Relaxed structures from a DFT study of CH3N(CH3)CH2CH(O)N(CH3)CH3 adsorbed on Co(0001)

They can include metastable forms and reference structures, such as a clean host or a free molecule. Learned potentials proposed many of the starting structures, and made any amorphous part.

A slab (C6Co64H15N2O, net moment 104.3 μB), relaxed in rev-vdW-DF2 with the first 32 atoms held:
88
Lattice="9.913 0 0 -4.9565 8.5849 0 0 0 22.5" pbc="T T F"
Co 0 1.431 6
Co 2.478 1.431 6
Co 4.957 1.431 6
Co 7.435 1.431 6
Co -1.239 3.577 6
Co 1.239 3.577 6
Co 3.717 3.577 6
Co 6.196 3.577 6
Co -2.478 5.723 6
Co 0 5.723 6
Co 2.478 5.723 6
Co 4.957 5.723 6
Co -3.717 7.87 6
Co -1.239 7.87 6
Co 1.239 7.87 6
Co 3.717 7.87 6
Co 1.239 0.715 8.001
Co 3.717 0.715 8.001
Co 6.196 0.715 8.001
Co 8.674 0.715 8.001
Co 0 2.862 8.001
Co 2.478 2.862 8.001
Co 4.957 2.862 8.001
Co 7.435 2.862 8.001
Co -1.239 5.008 8.001
Co 1.239 5.008 8.001
Co 3.717 5.008 8.001
Co 6.196 5.008 8.001
Co -2.478 7.154 8.001
Co 0 7.154 8.001
Co 2.478 7.154 8.001
Co 4.957 7.154 8.001
Co 0.01 1.435 10.039
Co 2.482 1.42 10.024
Co 4.964 1.429 10.028
Co 7.447 1.423 10.022
Co 3.727 3.578 10.028
Co 6.204 3.577 10.03
Co -2.47 5.718 10.025
Co 2.485 5.715 10.028
Co 4.964 5.722 10.034
Co -3.712 7.867 10.028
Co 3.728 7.867 10.027
Co -1.224 3.574 10.058
Co 1.241 3.573 10.058
Co 0.007 5.74 10.09
Co 1.229 7.85 10.057
Co -1.214 7.851 10.062
Co 1.249 0.71 11.972
Co 3.719 0.724 11.958
Co 6.207 0.721 11.951
Co 8.679 0.713 11.967
Co 2.523 2.838 11.962
Co 7.405 2.835 11.967
Co 4.962 2.863 11.974
Co -1.285 5.009 12.009
Co 1.29 4.999 12.016
Co 3.73 4.999 11.976
Co 6.192 5.005 11.971
Co -2.494 7.152 11.957
Co 2.503 7.151 11.953
Co 4.963 7.152 11.98
Co 0.015 2.831 12.055
Co 0.005 7.19 12.171
O -0.01 4.362 13.387
H 7.676 2.815 14.387
H 4.696 0.652 14.518
N 0.028 7.137 14.48
H 2.039 6.435 14.588
H 1.843 8.197 14.643
H -1.76 8.272 14.61
H 0.084 1.758 14.659
H -1.681 5.957 14.682
C -0.002 4.608 14.824
C -0.715 8.331 14.946
C 1.413 7.246 14.988
H 1.062 4.624 15.118
C -0.655 5.963 15.084
C 7.877 3.315 15.365
H 7.291 4.242 15.397
C 0.147 2.324 15.615
N -0.618 3.566 15.585
H 1.207 2.543 15.813
H 1.426 7.217 16.097
H -0.687 8.394 16.053
H 7.509 2.646 16.158
H -0.702 6.101 16.183
H -0.24 1.681 16.42

A slab (C6Co64H15N2O, net moment 104.3 μB), relaxed in rev-vdW-DF2 with the first 32 atoms held:
88
Lattice="9.913 0 0 -4.9565 8.5849 0 0 0 22.5" pbc="T T F"
Co 0 1.431 6
Co 2.478 1.431 6
Co 4.957 1.431 6
Co 7.435 1.431 6
Co -1.239 3.577 6
Co 1.239 3.577 6
Co 3.717 3.577 6
Co 6.196 3.577 6
Co -2.478 5.723 6
Co 0 5.723 6
Co 2.478 5.723 6
Co 4.957 5.723 6
Co -3.717 7.87 6
Co -1.239 7.87 6
Co 1.239 7.87 6
Co 3.717 7.87 6
Co 1.239 0.715 8.001
Co 3.717 0.715 8.001
Co 6.196 0.715 8.001
Co 8.674 0.715 8.001
Co 0 2.862 8.001
Co 2.478 2.862 8.001
Co 4.957 2.862 8.001
Co 7.435 2.862 8.001
Co -1.239 5.008 8.001
Co 1.239 5.008 8.001
Co 3.717 5.008 8.001
Co 6.196 5.008 8.001
Co -2.478 7.154 8.001
Co 0 7.154 8.001
Co 2.478 7.154 8.001
Co 4.957 7.154 8.001
Co 0.01 1.424 10.032
Co 2.489 1.424 10.03
Co 4.965 1.433 10.035
Co 7.441 1.435 10.046
Co -1.24 3.568 10.048
Co 1.246 3.573 10.023
Co 6.208 3.571 10.05
Co -2.474 5.715 10.037
Co 0.011 5.722 10.026
Co -3.708 7.863 10.029
Co -1.229 7.865 10.03
Co 1.245 7.859 10.026
Co 3.724 7.865 10.026
Co 3.731 3.594 10.075
Co 2.508 5.706 10.062
Co 4.949 5.703 10.076
Co 1.246 0.709 11.982
Co 3.722 0.708 11.974
Co 6.199 0.671 11.962
Co 8.685 0.712 11.97
Co 2.466 2.839 11.955
Co 4.923 2.821 12.009
Co 0.007 2.851 11.968
Co -1.196 5.024 11.968
Co 1.23 4.997 11.955
Co 6.214 5.067 12.009
Co -2.471 7.161 11.97
Co 0.001 7.154 11.975
Co 2.481 7.165 11.958
Co 4.971 7.175 11.958
Co 7.483 2.826 12.057
Co 3.69 5.02 12.165
O 6.152 3.613 13.355
H -1.31 4.724 14.4
N 3.733 4.974 14.476
H 2.083 6.304 14.52
H 8.331 2.172 14.624
H 3.301 2.889 14.599
H 1.89 3.962 14.64
H 3.683 7.093 14.601
H 5.622 5.837 14.678
C 5.925 3.703 14.797
C 3.096 6.228 14.943
C 2.927 3.846 14.989
H 5.364 2.792 15.065
C 5.093 4.954 15.073
C -1.844 4.781 15.379
H -2.342 5.756 15.437
C 7.803 2.391 15.579
N 7.129 3.684 15.566
H 7.071 1.589 15.755
H 2.942 3.829 16.099
H 3.034 6.239 16.05
H -1.083 4.733 16.173
H 5.004 5.054 16.174
H -1.366 2.379 16.391

A slab (C6Co64H15N2O, net moment 104.1 μB), relaxed in rev-vdW-DF2 with the first 32 atoms held:
88
Lattice="9.913 0 0 -4.9565 8.5849 0 0 0 22.5" pbc="T T F"
Co 0 1.431 6
Co 2.478 1.431 6
Co 4.957 1.431 6
Co 7.435 1.431 6
Co -1.239 3.577 6
Co 1.239 3.577 6
Co 3.717 3.577 6
Co 6.196 3.577 6
Co -2.478 5.723 6
Co 0 5.723 6
Co 2.478 5.723 6
Co 4.957 5.723 6
Co -3.717 7.87 6
Co -1.239 7.87 6
Co 1.239 7.87 6
Co 3.717 7.87 6
Co 1.239 0.715 8.001
Co 3.717 0.715 8.001
Co 6.196 0.715 8.001
Co 8.674 0.715 8.001
Co 0 2.862 8.001
Co 2.478 2.862 8.001
Co 4.957 2.862 8.001
Co 7.435 2.862 8.001
Co -1.239 5.008 8.001
Co 1.239 5.008 8.001
Co 3.717 5.008 8.001
Co 6.196 5.008 8.001
Co -2.478 7.154 8.001
Co 0 7.154 8.001
Co 2.478 7.154 8.001
Co 4.957 7.154 8.001
Co 0.011 1.423 10.038
Co 4.967 1.43 10.021
Co 7.442 1.431 10.039
Co -1.223 3.57 10.043
Co 6.21 3.58 10.026
Co 0.007 5.714 10.024
Co 2.487 5.72 10.025
Co 4.968 5.716 10.023
Co -3.69 7.865 10.047
Co 1.245 7.869 10.027
Co 3.724 7.867 10.025
Co 2.476 1.445 10.059
Co 1.262 3.558 10.073
Co 3.709 3.563 10.052
Co -2.471 5.743 10.062
Co -1.254 7.854 10.052
Co 3.758 0.722 11.933
Co 4.934 7.131 11.942
Co 1.224 0.716 11.977
Co 6.199 0.712 11.975
Co 8.635 0.7 11.964
Co -0.013 2.848 12.007
Co 4.993 2.868 11.958
Co 7.427 2.867 11.982
Co -1.233 5 11.962
Co 1.242 5.028 11.954
Co 3.729 5.022 11.958
Co 6.198 5.001 11.968
Co 0.022 7.149 11.951
Co 2.472 7.148 11.973
Co 2.523 2.889 12.131
Co -2.491 7.176 12.141
O 0.753 1.198 13.761
H 3.719 0.594 14.042
N 2.378 2.787 14.371
N -2.474 7.532 14.4
H 0.415 3.594 14.467
H 1.737 4.802 14.517
H -0.429 6.954 14.471
H -1.607 5.617 14.635
C 2.875 0.344 14.725
C 1.769 1.427 14.661
H 4.46 2.393 14.672
H 5.348 7.741 14.699
C 1.419 3.805 14.862
H 3.953 4.077 14.877
H 5.994 6.078 14.864
C -1.394 6.659 14.914
C 3.66 3.034 15.066
C -3.73 7.139 15.077
H 1.315 1.499 15.679
H 3.296 0.363 15.753
H 1.385 3.796 15.971
H -1.326 6.741 16.019
H 3.555 2.884 16.159
H -3.637 7.277 16.174

A slab (C6Co64H15N2O, net moment 104.3 μB), relaxed in rev-vdW-DF2 with the first 32 atoms held:
88
Lattice="9.913 0 0 -4.9565 8.5849 0 0 0 22.5" pbc="T T F"
Co 0 1.431 6
Co 2.478 1.431 6
Co 4.957 1.431 6
Co 7.435 1.431 6
Co -1.239 3.577 6
Co 1.239 3.577 6
Co 3.717 3.577 6
Co 6.196 3.577 6
Co -2.478 5.723 6
Co 0 5.723 6
Co 2.478 5.723 6
Co 4.957 5.723 6
Co -3.717 7.87 6
Co -1.239 7.87 6
Co 1.239 7.87 6
Co 3.717 7.87 6
Co 1.239 0.715 8.001
Co 3.717 0.715 8.001
Co 6.196 0.715 8.001
Co 8.674 0.715 8.001
Co 0 2.862 8.001
Co 2.478 2.862 8.001
Co 4.957 2.862 8.001
Co 7.435 2.862 8.001
Co -1.239 5.008 8.001
Co 1.239 5.008 8.001
Co 3.717 5.008 8.001
Co 6.196 5.008 8.001
Co -2.478 7.154 8.001
Co 0 7.154 8.001
Co 2.478 7.154 8.001
Co 4.957 7.154 8.001
Co 0.011 1.432 10.024
Co -1.238 3.567 10.039
Co 1.245 3.573 10.029
Co 3.728 3.572 10.029
Co -2.465 5.717 10.022
Co 0.007 5.715 10.026
Co 2.484 5.715 10.034
Co 4.959 5.716 10.028
Co -3.711 7.863 10.028
Co 1.249 7.866 10.024
Co 3.723 7.862 10.03
Co 2.508 1.419 10.06
Co 4.947 1.414 10.089
Co 7.44 1.431 10.058
Co 6.205 3.565 10.057
Co -1.228 7.888 10.06
Co 1.233 0.71 11.954
Co 6.227 0.666 12.011
Co 8.72 0.692 11.968
Co 0.008 2.857 11.97
Co 2.472 2.875 11.955
Co 4.941 2.898 12.015
Co -1.235 5.007 11.968
Co 1.242 5.007 11.98
Co 3.724 5.011 11.976
Co 6.199 5.046 11.96
Co -2.479 7.141 11.955
Co 0.016 7.133 11.954
Co 2.49 7.142 11.972
Co 4.958 7.147 11.974
Co 7.461 2.878 12.055
Co 3.688 0.694 12.171
O 6.142 2.099 13.386
H 8.59 0.983 14.416
N 3.725 0.726 14.481
H -2.884 7.982 14.514
H 1.882 1.737 14.646
H 3.293 2.811 14.6
H -1.285 7.192 14.604
H -1.598 3.529 14.658
H 0.658 8.448 14.681
C 5.912 1.996 14.823
C -1.873 8.057 14.943
C 2.919 1.855 14.993
C 5.083 0.741 15.084
H 5.348 2.902 15.101
C 8.058 0.919 15.395
H 2.606 8.526 15.447
N 7.116 2.011 15.595
C 7.788 3.306 15.612
H 7.054 4.105 15.792
H -1.943 8.046 16.05
H 2.935 1.874 16.102
H 4.989 0.629 16.184
H 8.821 0.961 16.188
H -1.382 3.315 16.424

A slab (C6Co64H15N2O, net moment 104.3 μB), relaxed in rev-vdW-DF2 with the first 32 atoms held:
88
Lattice="9.913 0 0 -4.9565 8.5849 0 0 0 22.5" pbc="T T F"
Co 0 1.431 6
Co 2.478 1.431 6
Co 4.957 1.431 6
Co 7.435 1.431 6
Co -1.239 3.577 6
Co 1.239 3.577 6
Co 3.717 3.577 6
Co 6.196 3.577 6
Co -2.478 5.723 6
Co 0 5.723 6
Co 2.478 5.723 6
Co 4.957 5.723 6
Co -3.717 7.87 6
Co -1.239 7.87 6
Co 1.239 7.87 6
Co 3.717 7.87 6
Co 1.239 0.715 8.001
Co 3.717 0.715 8.001
Co 6.196 0.715 8.001
Co 8.674 0.715 8.001
Co 0 2.862 8.001
Co 2.478 2.862 8.001
Co 4.957 2.862 8.001
Co 7.435 2.862 8.001
Co -1.239 5.008 8.001
Co 1.239 5.008 8.001
Co 3.717 5.008 8.001
Co 6.196 5.008 8.001
Co -2.478 7.154 8.001
Co 0 7.154 8.001
Co 2.478 7.154 8.001
Co 4.957 7.154 8.001
Co 0.012 1.43 10.031
Co 2.491 1.426 10.04
Co 4.967 1.419 10.044
Co -1.233 3.569 10.034
Co 1.246 3.576 10.033
Co 3.72 3.575 10.01
Co 0.009 5.721 10.027
Co 2.483 5.721 10.029
Co -3.709 7.867 10.034
Co -1.229 7.867 10.039
Co 1.249 7.87 10.038
Co 3.723 7.859 10.027
Co 7.441 1.428 10.058
Co 6.212 3.593 10.074
Co -2.486 5.708 10.062
Co 4.983 5.705 10.06
Co 4.914 2.864 11.945
Co 3.699 5.006 11.95
Co 1.247 0.714 11.979
Co 3.7 0.701 12.014
Co 6.211 0.684 12.033
Co 8.719 0.689 11.967
Co 0.013 2.853 11.978
Co 2.47 2.863 11.964
Co 7.488 2.853 12.027
Co -1.215 5.011 11.961
Co 1.244 5.007 11.981
Co 0.004 7.146 11.971
Co -2.468 7.16 11.966
Co 2.487 7.151 11.976
Co 4.958 7.156 11.963
Co 6.202 5.028 12.16
O 6.12 2.202 13.364
H 4.263 3.97 14.447
N 6.163 4.822 14.49
H 4.639 6.293 14.604
H -3.608 6.928 14.63
C 5.654 2.335 14.715
H -1.955 3.69 14.666
H -1.757 5.452 14.74
H 1.018 8.368 14.8
N 4.593 1.367 14.932
C 5.218 3.78 14.966
C 5.655 6.118 14.99
H 2.895 2.62 15.138
C -2.4 4.616 15.053
H -0.626 7.895 15.265
C 5.103 0.082 15.401
H 6.526 2.088 15.357
H 2.666 0.926 15.568
C 3.376 1.764 15.629
H 5.058 3.906 16.058
H 5.633 6.125 16.099
H -2.438 4.579 16.161
H 5.393 0.114 16.475
H 3.542 1.998 16.703
